Relaxed point defects in In2HfO5 (Pnma)

Each is one defect in a periodic cell, named by the atoms that it adds and removes. Nearby atoms may have rearranged, and its site needn't be the most stable one. Unless it was free, the lattice is the bulk crystal's, which may come from another functional.

O in place of one Hf atom (Hf15In32O81, charge +1, atomic moments summing to 0.8 μB), loosely relaxed in r2SCAN:
128
Lattice="7.367 -7.2586 0 7.367 7.2586 0 0 0 15.3227" pbc="T T T"
O 8.42 -4.502 0.027
O 1.047 -0.944 0.021
O 8.434 -0.872 0.018
O 6.268 0.906 0
O 13.716 0.911 0.006
O 8.434 2.683 0.02
O 11.775 -0.9 0.485
O 11.762 2.712 0.495
O 4.221 -0.902 0.605
O 4.214 2.713 0.615
Hf 4.529 -2.728 1.148
Hf 11.899 -2.717 1.146
Hf 4.531 0.905 1.204
Hf 11.895 0.905 1.176
In 8.124 -6.35 1.311
In 8.116 -2.674 1.287
In 8.078 0.903 1.339
In 8.116 4.483 1.287
O 10.133 -2.647 2.318
O 10.138 0.902 2.306
O 10.131 4.463 2.318
O 2.75 0.903 2.452
O 7.914 -4.482 2.726
O 7.911 6.291 2.724
O 5.601 -2.668 2.798
O 7.905 -0.914 2.76
O 5.681 0.905 2.795
O 13.03 0.905 2.799
O 7.909 2.719 2.758
O 5.606 4.48 2.793
In 9.84 -4.422 3.637
In 2.469 -1.023 3.644
In 9.838 -0.868 3.727
In 9.844 2.672 3.724
In 6.13 -4.461 3.895
In 13.501 -0.991 3.899
In 6.163 -0.895 3.998
In 6.168 2.704 3.996
O 4.182 -0.857 4.921
O 11.637 -0.809 4.938
O 9.303 0.903 4.89
O 11.636 2.614 4.941
O 4.179 2.662 4.912
O 9.45 -2.717 4.971
O 1.638 0.897 4.953
O 9.452 4.519 4.966
O 6.722 -6.349 5.164
O 6.445 4.571 5.344
O 6.45 -2.787 5.351
O 6.454 0.902 5.379
O 7.981 -6.347 5.857
In 4.301 -2.69 6.311
In 11.673 -2.745 6.299
In 4.481 0.914 6.326
Hf 8.186 -2.853 6.524
Hf 8.247 0.902 6.549
In 11.788 0.912 6.473
Hf 8.186 4.657 6.515
O 7.959 -0.974 7.026
O 7.961 2.778 7.025
O 8.036 6.551 7.181
O 8.152 -4.728 7.288
O 4.625 -4.337 7.646
O 12.016 -1.1 7.636
O 4.765 2.727 7.64
O 4.75 -0.878 7.655
O 2.785 0.907 7.731
O 10.003 0.9 7.719
O 9.896 4.64 7.748
O 9.909 -2.789 7.75
O 13.447 0.925 7.973
O 6.754 -2.789 8.175
O 6.812 4.61 8.212
O 6.828 0.906 8.259
Hf 6.54 -4.618 8.771
Hf 6.564 -0.944 8.804
Hf 13.904 -0.808 8.751
Hf 6.555 2.76 8.795
In 2.943 -0.918 9.038
In 2.923 2.731 9.008
In 10.354 2.768 9.042
In 10.376 -0.953 9.051
O 8.32 -0.953 9.948
O 8.321 2.756 9.948
O 8.251 -4.613 9.982
O 0.887 -0.796 9.954
O 5.395 -4.54 10.404
O 10.524 -2.766 10.438
O 3.152 -2.687 10.44
O 5.45 -0.927 10.438
O 12.748 -0.9 10.385
O 3.184 0.909 10.398
O 10.522 0.907 10.42
O 5.463 2.735 10.441
In 8.601 0.903 11.338
In 8.588 -2.743 11.368
In 1.236 0.905 11.386
In 8.581 4.548 11.361
In 4.942 -2.729 11.622
In 4.94 0.907 11.613
In 12.308 0.906 11.605
In 4.945 4.54 11.612
O 1.736 -0.909 12.538
O 6.838 -6.355 12.613
O 9.095 -4.546 12.553
O 6.851 -2.736 12.606
O 9.064 -0.912 12.551
O 6.86 0.903 12.583
O 9.055 2.722 12.557
O 6.849 4.554 12.598
O 4.619 -4.531 13.004
O 4.628 -0.893 13.044
O 11.987 -0.916 12.998
O 4.631 2.705 13.045
In 6.65 -4.54 14.017
In 6.683 -0.893 13.974
In 6.692 2.707 13.967
In 6.64 6.353 14.021
Hf 10.24 -0.9 14.129
Hf 10.239 2.711 14.132
Hf 2.859 -0.908 14.159
Hf 2.866 2.719 14.163
O 3.024 -2.736 14.803
O 10.393 -2.709 14.804
O 2.961 0.905 14.847
O 10.42 0.905 14.803
O 6.308 -2.669 15.316
O 6.308 4.476 15.31

O in place of one Hf atom (Hf15In32O81, charge -1, atomic moments summing to 0.9 μB), loosely relaxed in r2SCAN:
128
Lattice="7.367 -7.2586 0 7.367 7.2586 0 0 0 15.3227" pbc="T T T"
O 8.425 -0.897 0.01
O 8.422 2.713 0.009
O 8.391 -4.519 0.06
O 1.023 -0.923 0.06
O 11.719 -0.906 0.476
O 11.719 2.724 0.476
O 4.31 -0.904 0.592
O 4.313 2.721 0.59
Hf 11.868 0.909 1.133
Hf 4.546 -2.737 1.169
Hf 11.913 -2.704 1.168
Hf 4.517 0.909 1.243
In 8.06 -2.719 1.326
In 8.086 0.908 1.316
In 8.06 4.534 1.325
In 8.002 -6.348 1.391
O 10.148 -2.688 2.303
O 10.14 0.911 2.281
O 10.147 4.509 2.306
O 2.798 0.912 2.48
O 13.14 0.909 2.628
O 5.723 -2.744 2.741
O 7.926 -0.926 2.726
O 7.925 2.746 2.725
O 5.725 4.563 2.74
O 7.939 -4.545 2.769
O 5.735 0.91 2.781
O 7.939 6.366 2.769
In 9.874 -4.421 3.662
In 2.505 -1.013 3.664
In 9.822 -0.901 3.723
In 9.82 2.73 3.724
In 6.161 -4.599 4.015
In 6.205 -0.951 3.976
In 13.53 -0.843 4.015
In 6.204 2.77 3.974
O 9.302 0.913 4.847
O 9.312 -2.781 4.926
O 11.557 -0.98 4.874
O 4.266 -0.922 4.889
O 4.267 2.741 4.889
O 11.556 2.799 4.874
O 9.314 4.604 4.929
O 2.048 0.912 5.007
O 6.526 0.908 5.323
O 13.68 0.91 5.256
O 6.457 -2.789 5.359
O 6.459 4.606 5.358
In 4.386 -2.736 6.312
In 11.758 -2.711 6.313
O 1.574 0.909 6.277
In 4.635 0.906 6.283
Hf 8.314 0.907 6.538
In 11.962 0.907 6.475
Hf 8.177 -2.838 6.562
Hf 8.177 4.653 6.564
O 7.972 -0.948 7.053
O 7.971 2.761 7.053
O 2.674 0.908 7.18
O 8.239 -4.559 7.506
O 8.24 6.372 7.51
O 4.733 -4.452 7.593
O 12.101 -0.994 7.592
O 10.006 -2.637 7.688
O 4.654 -0.843 7.676
O 10.047 0.906 7.695
O 4.656 2.655 7.676
O 10.005 4.447 7.689
O 6.606 -2.721 8.129
O 6.726 0.906 8.141
O 6.605 4.534 8.129
O 13.623 0.906 8.238
Hf 6.571 -4.563 8.797
Hf 6.524 -0.912 8.797
Hf 6.524 2.724 8.796
Hf 6.571 6.376 8.797
In 10.13 -4.478 8.866
In 2.765 -0.972 8.868
In 10.419 -0.925 9.025
In 10.419 2.73 9.027
O 8.3 -0.913 9.921
O 8.3 2.722 9.921
O 8.201 -4.536 10.117
O 8.199 6.344 10.118
O 3.082 0.906 10.151
O 5.315 -4.486 10.387
O 10.485 -2.781 10.413
O 3.118 -2.667 10.414
O 12.68 -0.963 10.386
O 10.512 0.905 10.408
O 5.457 -0.887 10.461
O 5.457 2.698 10.46
In 8.567 0.903 11.318
In 8.578 -2.734 11.377
In 1.231 0.902 11.363
In 8.576 4.538 11.376
In 4.902 -2.704 11.603
In 4.887 0.905 11.554
In 12.294 0.903 11.571
In 4.905 4.513 11.601
O 6.81 -6.353 12.544
O 9.068 -0.914 12.53
O 9.071 2.722 12.527
O 9.072 -4.586 12.607
O 6.824 -2.713 12.59
O 1.706 -0.865 12.607
O 6.838 0.907 12.581
O 6.823 4.525 12.59
O 4.603 -4.515 12.994
O 11.97 -0.928 12.994
O 4.577 -0.848 13.023
O 4.576 2.66 13.022
In 6.644 -4.538 13.976
In 6.648 -0.883 13.981
In 6.641 2.697 13.983
In 6.643 6.353 13.978
Hf 10.222 -0.917 14.129
Hf 10.221 2.733 14.128
Hf 2.846 -0.884 14.206
Hf 2.845 2.699 14.205
O 3.024 -2.714 14.798
O 10.394 -2.729 14.795
O 10.394 0.908 14.752
O 2.961 0.908 14.941
O 13.669 0.909 15.227
O 6.298 -2.69 15.273
O 6.284 0.906 15.314
O 6.296 4.508 15.272

O in place of one In atom (Hf16In31O81, charge +1), loosely relaxed in r2SCAN:
128
Lattice="7.367 -7.2586 0 7.367 7.2586 0 0 0 15.3227" pbc="T T T"
O 8.493 -0.884 -0.001
O 8.498 2.704 0.008
O 8.457 -4.458 0.237
O 1.08 -0.978 0.236
O 4.362 -0.883 0.443
O 11.855 -0.913 0.503
O 4.332 2.701 0.463
O 11.846 2.737 0.511
Hf 4.552 -2.699 1.148
Hf 11.927 -2.737 1.14
Hf 12.024 0.91 1.134
Hf 4.469 0.907 1.167
In 8.172 0.908 1.289
In 8.129 -6.346 1.398
In 8.08 -2.675 1.409
In 8.071 4.497 1.413
O 2.842 -2.762 2.312
O 10.216 -2.667 2.31
O 10.264 0.908 2.305
O 2.799 0.905 2.383
O 5.835 -2.734 2.675
O 7.967 -0.869 2.716
O 5.689 0.905 2.703
O 13.204 0.91 2.73
O 7.97 2.681 2.719
O 5.851 4.549 2.661
O 8.016 -4.549 2.872
O 8.015 6.37 2.873
In 9.913 -4.491 3.732
In 2.544 -0.946 3.732
In 9.902 -0.867 3.681
In 9.9 2.68 3.681
In 6.197 -0.9 3.903
In 6.198 2.707 3.901
In 6.235 -4.548 3.976
In 13.602 -0.897 3.971
O 4.31 -1.028 4.815
O 4.313 2.852 4.807
O 9.401 -2.633 4.915
O 11.673 -0.841 4.903
O 9.307 0.903 4.854
O 11.67 2.646 4.906
O 9.414 4.447 4.917
O 2.345 0.911 5.159
O 6.503 -2.79 5.336
O 6.422 0.904 5.282
O 6.51 4.596 5.321
O 6.647 -6.35 5.388
In 4.445 -2.813 6.269
In 11.826 -2.638 6.274
In 4.367 0.899 6.276
In 11.884 0.901 6.352
Hf 8.216 -2.691 6.486
Hf 8.159 0.902 6.45
Hf 8.215 4.496 6.479
Hf 0.951 0.906 6.603
O 7.909 -0.891 7.14
O 7.916 2.697 7.139
O 8.234 -4.498 7.213
O 8.236 6.305 7.199
O 4.671 -0.996 7.461
O 4.671 2.792 7.451
O 10.042 -2.539 7.65
O 9.972 0.899 7.616
O 10.038 4.343 7.647
O 4.852 -4.632 7.657
O 12.222 -0.822 7.65
O 6.503 0.904 8.038
O 2.694 0.901 8.06
O 6.919 -6.359 8.243
O 6.652 -2.725 8.192
O 6.633 4.531 8.166
Hf 6.395 -0.883 8.771
Hf 6.399 2.692 8.766
Hf 6.637 -4.542 8.881
In 2.971 -1.121 8.892
In 10.393 -0.826 8.941
In 10.365 2.631 8.938
In 2.976 2.921 8.885
Hf 6.664 6.339 8.89
O 8.421 -4.198 9.934
O 8.422 5.985 9.917
O 8.064 -0.802 9.994
O 8.075 2.611 9.982
O 4.902 -0.706 10.178
O 4.907 2.519 10.17
O 10.531 0.906 10.334
O 3.145 -2.949 10.394
O 10.505 -2.508 10.391
O 5.523 -4.577 10.488
O 12.885 -0.877 10.478
O 8.256 -6.284 10.687
In 8.56 0.908 11.326
In 8.524 -2.536 11.367
In 8.527 4.362 11.36
In 4.81 -2.742 11.617
In 4.872 0.907 11.643
In 12.284 0.903 11.595
In 4.807 4.55 11.616
O 8.298 -6.327 11.928
O 6.655 -2.343 12.439
O 6.657 4.159 12.429
O 9.2 -0.796 12.519
O 9.182 2.618 12.528
O 7.018 -6.333 12.576
O 6.78 0.908 12.568
O 4.294 2.618 12.838
O 8.655 -4.054 12.893
O 4.312 -0.805 12.855
O 8.653 5.886 12.887
O 4.737 -4.612 13.031
O 12.11 -0.825 13.028
In 6.759 -4.399 14.044
In 6.617 -0.843 14.018
In 6.661 2.661 14.004
In 6.755 6.221 14.043
Hf 10.105 -4.505 14.177
Hf 2.732 -0.936 14.174
Hf 10.275 -0.879 14.161
Hf 10.281 2.701 14.161
O 10.553 -2.698 14.741
O 3.17 -2.739 14.755
O 2.838 0.907 14.815
O 10.498 0.911 14.861
O 6.438 -6.344 15.212
O 6.355 -2.642 15.24
O 6.353 4.452 15.227
O 6.328 0.918 15.284

O in place of one In atom (Hf16In31O81, charge +3, atomic moments summing to 1.7 μB), relaxed in r2SCAN:
128
Lattice="7.367 -7.2586 0 7.367 7.2586 0 0 0 15.3227" pbc="T T T"
O 8.241 -4.361 0.013
O 8.427 2.648 0.042
O 8.521 -0.771 0.077
O 13.878 0.415 0.154
O 5.016 -4.579 0.449
O 11.571 -0.937 0.603
O 4.056 2.629 0.57
O 4.134 -0.901 0.671
Hf 4.626 -2.763 1.14
Hf 11.887 -2.772 1.099
Hf 4.575 0.879 1.25
Hf 11.988 0.891 1.151
In 8.232 -6.282 1.366
In 8.044 -2.636 1.39
In 8.077 0.911 1.388
In 7.982 4.362 1.425
O 2.943 -2.899 2.308
O 10.192 -2.72 2.305
O 10.275 0.982 2.305
O 2.891 0.895 2.499
O 5.988 -2.735 2.62
O 5.91 4.523 2.559
O 5.885 0.91 2.678
O 13.177 0.888 2.745
O 8.092 6.35 2.651
O 8.07 -4.601 2.789
O 8.047 -0.852 2.771
O 8.029 2.666 2.79
In 2.615 -1.025 3.646
In 9.954 -4.494 3.735
In 9.973 -0.883 3.654
In 9.972 2.686 3.717
In 6.292 -4.546 3.942
In 6.29 -0.947 3.942
In 13.669 -0.902 3.886
In 6.284 2.748 3.944
O 4.371 -1.032 4.782
O 11.736 -0.892 4.833
O 4.394 2.851 4.792
O 9.473 -2.659 4.9
O 11.748 2.717 4.905
O 9.39 4.504 4.857
O 9.518 0.889 5.001
O 6.678 -6.389 5.321
O 6.592 -2.758 5.275
O 6.526 0.902 5.254
O 2.388 0.973 5.268
O 6.571 4.62 5.256
In 4.445 0.946 6.105
In 11.742 0.891 6.219
In 11.909 -2.627 6.298
In 4.573 -2.785 6.358
Hf 8.309 -2.658 6.455
Hf 8.198 0.887 6.523
Hf 8.27 4.516 6.464
Hf 8.242 -6.337 6.566
O 8.098 -4.456 7.123
O 7.904 2.72 7.101
O 7.807 -0.924 7.163
O 8.278 6.318 7.218
O 4.444 -0.74 7.471
O 4.538 2.712 7.48
O 10.109 -2.446 7.637
O 12.29 -0.724 7.562
O 12.183 2.447 7.638
O 10.109 4.308 7.61
O 9.909 0.853 7.747
O 6.2 -2.691 8.033
O 6.493 0.941 8.023
O 6.515 4.556 8.047
O 7.121 -6.331 8.41
O 2.489 0.979 8.358
Hf 6.275 -0.852 8.723
Hf 6.366 2.732 8.74
Hf 6.577 -4.491 8.828
Hf 6.678 6.348 8.882
In 10.304 -4.172 8.983
In 2.893 -1.206 8.961
In 10.644 -0.762 8.993
In 10.41 2.593 8.96
O 8.295 -3.89 9.734
O 8.349 5.923 9.937
O 8.014 2.627 9.951
O 7.785 -0.754 10.063
O 4.798 -0.747 10.191
O 4.927 2.667 10.224
O 3.1 -3 10.388
O 10.44 -2.42 10.431
O 12.769 -0.821 10.397
O 5.522 -4.606 10.479
O 10.487 0.906 10.45
O 2.46 1.35 10.996
In 8.417 -2.441 11.24
In 8.472 0.907 11.266
In 8.469 4.333 11.315
In 4.794 -2.742 11.59
In 4.773 0.905 11.603
In 4.751 4.57 11.618
In 12.299 0.938 11.712
O 1.561 1.473 11.918
O 6.616 4.294 12.445
O 8.873 -4.444 12.499
O 6.704 -2.596 12.519
O 6.691 0.902 12.503
O 8.929 -0.819 12.638
O 8.885 2.606 12.561
O 4.377 -0.838 12.895
O 11.839 2.798 12.921
O 8.77 5.793 12.945
O 11.946 -0.948 12.985
O 4.326 2.501 12.996
O 6.622 -6.272 13.158
In 6.78 -0.794 13.905
In 6.576 2.627 13.91
In 6.685 6.117 13.907
In 6.449 -4.285 14.058
Hf 10.095 2.714 14.08
Hf 2.879 -0.998 14.243
Hf 10.224 -0.861 14.187
Hf 2.729 2.644 14.278
O 10.429 -2.747 14.635
O 10.676 0.994 14.713
O 3.341 -2.843 14.765
O 2.472 0.804 14.988
O 6.328 -2.383 15.223
O 6.222 0.913 15.238
O 6.168 4.347 15.152
O 8.446 5.815 15.285

O in place of one In atom (Hf16In31O81, charge -1), loosely relaxed in r2SCAN:
128
Lattice="7.367 -7.2586 0 7.367 7.2586 0 0 0 15.3227" pbc="T T T"
O 8.427 -0.911 0.027
O 8.448 -4.485 0.111
O 13.707 0.964 0.17
O 4.293 -0.867 0.508
O 11.719 -0.886 0.528
O 4.448 2.74 0.477
O 11.547 2.741 0.62
Hf 4.548 -2.701 1.123
Hf 11.869 -2.704 1.167
Hf 4.512 0.942 1.17
Hf 11.914 0.928 1.184
In 8.161 -6.315 1.309
In 8.078 0.915 1.307
In 8.085 4.564 1.298
In 8.039 -2.721 1.361
O 2.772 -2.669 2.281
O 10.133 -2.714 2.306
O 10.086 0.894 2.295
O 2.79 0.94 2.363
O 5.711 -2.731 2.718
O 7.886 -0.903 2.734
O 5.679 0.919 2.746
O 7.895 2.743 2.698
O 5.706 4.587 2.734
O 7.921 6.422 2.73
O 7.914 -4.568 2.814
O 12.899 0.926 2.891
In 9.836 -4.504 3.728
In 2.473 -0.911 3.7
In 9.826 -0.877 3.68
In 9.83 2.734 3.653
In 6.131 -0.902 3.949
In 6.137 2.751 3.93
In 6.145 -4.537 3.988
In 13.521 -0.876 3.962
O 9.281 -2.67 4.84
O 9.263 4.52 4.82
O 4.228 -0.972 4.897
O 11.579 -0.878 4.931
O 9.307 0.938 4.884
O 11.571 2.732 4.927
O 4.235 2.805 4.865
O 2.172 0.9 5.065
O 6.451 -2.731 5.32
O 6.398 0.906 5.32
O 6.454 4.581 5.299
O 6.531 -6.339 5.403
In 4.294 0.891 6.304
In 11.752 0.927 6.309
In 4.499 -2.772 6.402
In 11.871 -2.647 6.374
Hf 8.204 -2.685 6.468
Hf 8.138 0.923 6.47
Hf 8.2 4.508 6.456
Hf 8.241 -6.353 6.586
O 8.106 -4.494 7.127
O 7.96 -0.886 7.134
O 7.869 2.724 7.129
O 8.055 6.305 7.125
O 4.619 2.697 7.527
O 4.822 -4.65 7.648
O 10.039 -2.577 7.605
O 4.625 -0.918 7.621
O 10.009 4.382 7.594
O 12.136 -0.746 7.653
O 9.92 0.948 7.665
O 2.589 0.906 7.945
O 6.415 4.523 8.04
O 6.542 -2.717 8.064
O 6.545 0.896 8.101
O 6.962 -6.354 8.365
Hf 6.485 -0.91 8.798
Hf 6.409 2.704 8.768
Hf 6.657 -4.508 8.886
In 10.306 -4.354 8.928
Hf 6.581 6.317 8.856
In 2.87 -1.064 8.966
In 10.357 -0.827 8.969
In 10.421 2.652 8.962
O 8.392 -4.098 9.819
O 8.288 5.774 9.763
O 8.252 -0.826 9.916
O 8.128 2.595 9.929
O 3.202 -2.892 10.337
O 5.059 2.579 10.273
O 10.571 -2.557 10.372
O 5.351 -0.887 10.406
O 10.578 0.924 10.393
O 5.513 -4.542 10.474
O 12.85 -0.899 10.472
O 2.966 0.351 10.857
In 8.536 4.313 11.238
In 8.588 -2.611 11.334
In 8.598 0.898 11.323
In 4.883 -2.726 11.626
In 4.896 4.553 11.625
In 4.933 0.884 11.665
In 12.376 0.914 11.65
O 1.948 0.22 11.856
O 1.885 -1.176 12.396
O 6.775 -2.566 12.533
O 9.142 2.675 12.495
O 6.821 4.428 12.537
O 9.045 -0.834 12.557
O 6.846 0.963 12.572
O 8.906 -4.162 12.729
O 6.726 -6.389 12.844
O 4.63 -4.466 13.031
O 11.929 -0.986 13.011
O 4.555 2.702 12.97
O 4.615 -0.816 13.051
In 6.814 -4.498 13.87
In 6.681 -0.886 13.966
In 6.617 2.735 14.008
Hf 10.243 2.736 14.133
Hf 2.819 2.77 14.127
In 6.552 6.41 14.073
Hf 10.204 -0.906 14.156
Hf 2.887 -0.843 14.175
O 3.064 -2.68 14.725
O 10.439 -2.712 14.833
O 10.453 0.912 14.755
O 2.935 0.966 14.885
O 6.299 -2.727 15.263
O 1.063 -0.906 15.278
O 6.318 0.892 15.287
O 8.424 2.743 15.303
O 6.316 4.579 15.275

O in place of one In atom (Hf16In31O81, charge -3), loosely relaxed in r2SCAN:
128
Lattice="7.367 -7.2586 0 7.367 7.2586 0 0 0 15.3227" pbc="T T T"
O 6.222 -2.625 0.04
O 8.451 -0.9 0.001
O 6.237 4.446 0.013
O 11.412 -0.883 0.72
O 3.953 2.745 0.746
O 3.879 -0.869 0.795
O 11.319 2.753 0.785
Hf 4.517 0.935 1.125
Hf 11.949 0.939 1.092
Hf 4.485 -2.677 1.158
Hf 11.886 -2.705 1.16
In 8.071 4.497 1.281
In 8.025 -2.722 1.378
In 7.966 0.916 1.436
O 10.093 -2.667 2.296
O 10.025 0.903 2.267
O 10.059 4.581 2.363
O 7.836 6.357 2.356
O 3.088 1 2.541
O 5.883 0.933 2.635
O 7.875 2.798 2.737
O 5.538 -2.655 2.811
O 7.859 -0.944 2.756
O 12.891 0.933 2.806
O 5.574 4.594 2.83
O 7.858 -4.233 2.879
In 2.543 -0.751 3.545
In 9.797 -4.524 3.616
In 9.822 -0.888 3.628
In 9.859 2.713 3.639
O 7.939 5.769 3.811
In 6.136 -4.519 3.95
In 6.12 -0.887 3.973
In 13.365 -0.8 3.955
In 6.114 2.75 3.964
O 1.899 0.961 4.849
O 9.427 -2.674 4.948
O 4.188 -0.848 4.913
O 9.286 0.911 4.854
O 11.629 2.639 4.902
O 4.179 2.69 4.915
O 11.528 -0.885 4.959
O 9.595 4.285 5.13
O 6.425 0.923 5.35
O 6.399 -2.659 5.383
O 13.768 0.914 5.365
O 6.373 4.335 5.481
In 4.238 -2.732 6.245
In 11.666 -2.757 6.282
In 4.384 0.918 6.326
Hf 8.182 -6.358 6.447
In 11.785 0.919 6.357
Hf 8.166 -2.711 6.459
Hf 8.192 0.922 6.476
Hf 8.163 4.499 6.463
O 7.973 -4.536 7.079
O 8.038 -0.89 7.128
O 7.951 6.332 7.061
O 8.109 2.707 7.232
O 4.706 -4.477 7.645
O 12.104 -0.958 7.634
O 4.745 -0.924 7.615
O 2.608 0.897 7.641
O 9.958 -2.74 7.704
O 10.021 0.89 7.67
O 4.73 2.726 7.661
O 9.942 4.597 7.779
O 6.652 -6.348 8.151
O 6.783 -2.712 8.224
O 6.681 0.911 8.153
O 6.78 4.522 8.257
Hf 6.516 -4.531 8.806
Hf 6.523 -0.9 8.818
Hf 6.53 6.351 8.814
Hf 6.528 2.714 8.85
In 3 -0.9 8.984
In 10.347 -0.914 8.973
In 2.973 2.724 8.964
In 10.285 2.749 8.956
O 8.314 -4.547 9.908
O 0.94 -0.869 9.92
O 8.305 -0.884 9.952
O 8.297 2.701 9.991
O 3.22 0.921 10.33
O 3.181 -2.749 10.426
O 10.547 -2.695 10.394
O 5.401 -0.914 10.427
O 12.778 -0.899 10.426
O 10.548 0.926 10.396
O 5.461 -4.524 10.452
O 5.415 2.734 10.457
In 8.621 -2.737 11.33
In 1.291 0.925 11.299
In 8.64 0.913 11.345
In 8.623 4.581 11.342
In 12.314 0.921 11.649
In 4.914 -2.717 11.684
In 4.91 0.911 11.684
In 4.905 4.547 11.683
O 9.235 -4.543 12.431
O 1.91 -0.86 12.4
O 6.934 -6.339 12.53
O 6.887 -2.75 12.583
O 9.061 -0.925 12.555
O 6.903 0.908 12.554
O 9.036 2.765 12.575
O 6.877 4.599 12.564
O 4.642 -4.554 12.987
O 4.724 -0.882 13.01
O 12.009 -0.851 12.981
O 4.709 2.715 13.007
In 6.724 -0.905 13.938
In 6.72 2.734 13.912
In 6.665 -4.542 13.975
In 6.632 6.399 13.978
Hf 2.823 -0.905 14.147
Hf 10.196 -0.905 14.18
Hf 2.818 2.766 14.167
Hf 10.211 2.757 14.166
O 3.485 -2.702 14.494
O 10.856 -2.697 14.478
O 3.326 0.928 14.537
O 10.643 0.928 14.55
O 8.423 5.986 15.012
O 8.433 -4.151 15.093
O 13.487 0.95 15.118
O 6.3 0.913 15.269
O 8.451 2.72 15.307

O in place of one In atom (Hf16In31O81, charge +2, atomic moments summing to 0.9 μB), loosely relaxed in r2SCAN:
128
Lattice="7.367 -7.2586 0 7.367 7.2586 0 0 0 15.3227" pbc="T T T"
O 8.568 -0.885 0.088
O 8.552 2.662 0.062
O 8.432 6.079 0.235
O 8.412 -4.362 0.289
O 12.005 -0.924 0.446
O 4.302 2.678 0.433
O 4.262 -0.859 0.458
O 11.964 2.722 0.471
Hf 11.929 -2.761 1.117
Hf 4.582 -2.697 1.102
Hf 4.516 0.916 1.174
Hf 12.026 0.903 1.155
In 8.161 -6.227 1.444
In 8.165 0.887 1.351
In 8.042 -2.641 1.477
In 8.026 4.369 1.45
O 2.898 -2.816 2.302
O 10.281 -2.644 2.332
O 10.315 0.892 2.318
O 2.852 0.937 2.415
O 5.931 -2.727 2.601
O 5.95 4.526 2.59
O 5.763 0.904 2.681
O 13.266 0.929 2.715
O 8.076 6.404 2.746
O 8.012 -0.856 2.775
O 8.013 2.633 2.776
O 8.068 -4.528 2.936
In 2.584 -0.946 3.699
In 9.953 -0.874 3.704
In 9.952 2.687 3.694
In 9.961 -4.485 3.767
In 6.234 -0.906 3.927
In 13.661 -0.887 3.937
In 6.235 2.703 3.927
In 6.272 -4.541 3.99
O 4.341 -1.057 4.778
O 4.363 2.876 4.804
O 11.732 -0.844 4.877
O 9.382 0.91 4.888
O 11.712 2.659 4.899
O 9.429 4.487 4.909
O 9.457 -2.632 4.953
O 2.385 0.897 5.185
O 6.538 -2.776 5.321
O 6.452 0.9 5.286
O 6.559 4.63 5.284
O 6.695 -6.385 5.372
In 4.454 -2.803 6.259
In 11.849 -2.624 6.271
In 4.399 0.897 6.291
In 11.893 0.89 6.331
Hf 8.236 -2.686 6.503
Hf 8.199 0.905 6.46
Hf 8.236 4.51 6.485
Hf 0.98 0.895 6.621
O 7.929 -0.885 7.149
O 7.924 2.707 7.124
O 8.223 -4.505 7.213
O 8.296 6.3 7.261
O 4.66 -0.989 7.437
O 4.662 2.792 7.433
O 4.864 -4.637 7.613
O 12.218 -0.821 7.621
O 9.984 0.906 7.649
O 10.046 -2.545 7.686
O 10.058 4.332 7.666
O 6.503 0.911 8.029
O 2.683 0.909 8.107
O 6.626 4.542 8.118
O 6.906 -6.374 8.238
O 6.663 -2.721 8.187
Hf 6.398 2.703 8.741
Hf 6.603 -4.547 8.846
Hf 6.389 -0.877 8.762
In 2.941 -1.123 8.903
In 2.969 2.921 8.89
Hf 6.665 6.328 8.896
In 10.413 -0.826 8.956
In 10.394 2.629 8.953
O 8.388 -4.238 9.962
O 8.037 -0.797 10.005
O 8.043 2.606 9.984
O 8.383 5.977 9.996
O 4.876 -0.69 10.125
O 4.891 2.56 10.14
O 5.432 -4.562 10.417
O 3.079 -2.964 10.424
O 10.429 -2.492 10.424
O 12.799 -0.897 10.419
O 10.484 0.904 10.355
O 8.281 -6.22 10.693
In 8.498 0.912 11.302
In 8.459 -2.535 11.366
In 8.462 4.339 11.373
In 4.754 -2.726 11.601
In 4.803 0.918 11.609
In 12.264 0.903 11.552
In 4.756 4.486 11.583
O 8.249 -6.292 11.946
O 6.577 -2.258 12.369
O 6.596 4.074 12.359
O 6.939 -6.289 12.53
O 6.707 0.913 12.538
O 9.007 -0.773 12.634
O 9.068 2.608 12.596
O 4.062 -0.772 12.687
O 4.123 2.574 12.766
O 4.706 -4.628 12.993
O 8.558 -3.995 12.953
O 12.047 -0.821 12.976
O 8.469 5.861 13.152
In 6.859 -0.829 13.961
In 6.772 2.636 13.969
In 6.704 -4.391 14.088
In 6.572 6.243 14.133
Hf 10.046 -4.5 14.188
Hf 2.766 -0.91 14.188
Hf 10.279 -0.88 14.154
Hf 10.295 2.684 14.151
O 3.256 -2.75 14.682
O 10.59 -2.697 14.719
O 2.644 0.913 14.905
O 10.564 0.897 14.864
O 6.536 -6.357 15.238
O 6.349 -2.555 15.171
O 6.344 4.364 15.173
O 6.368 0.886 15.262
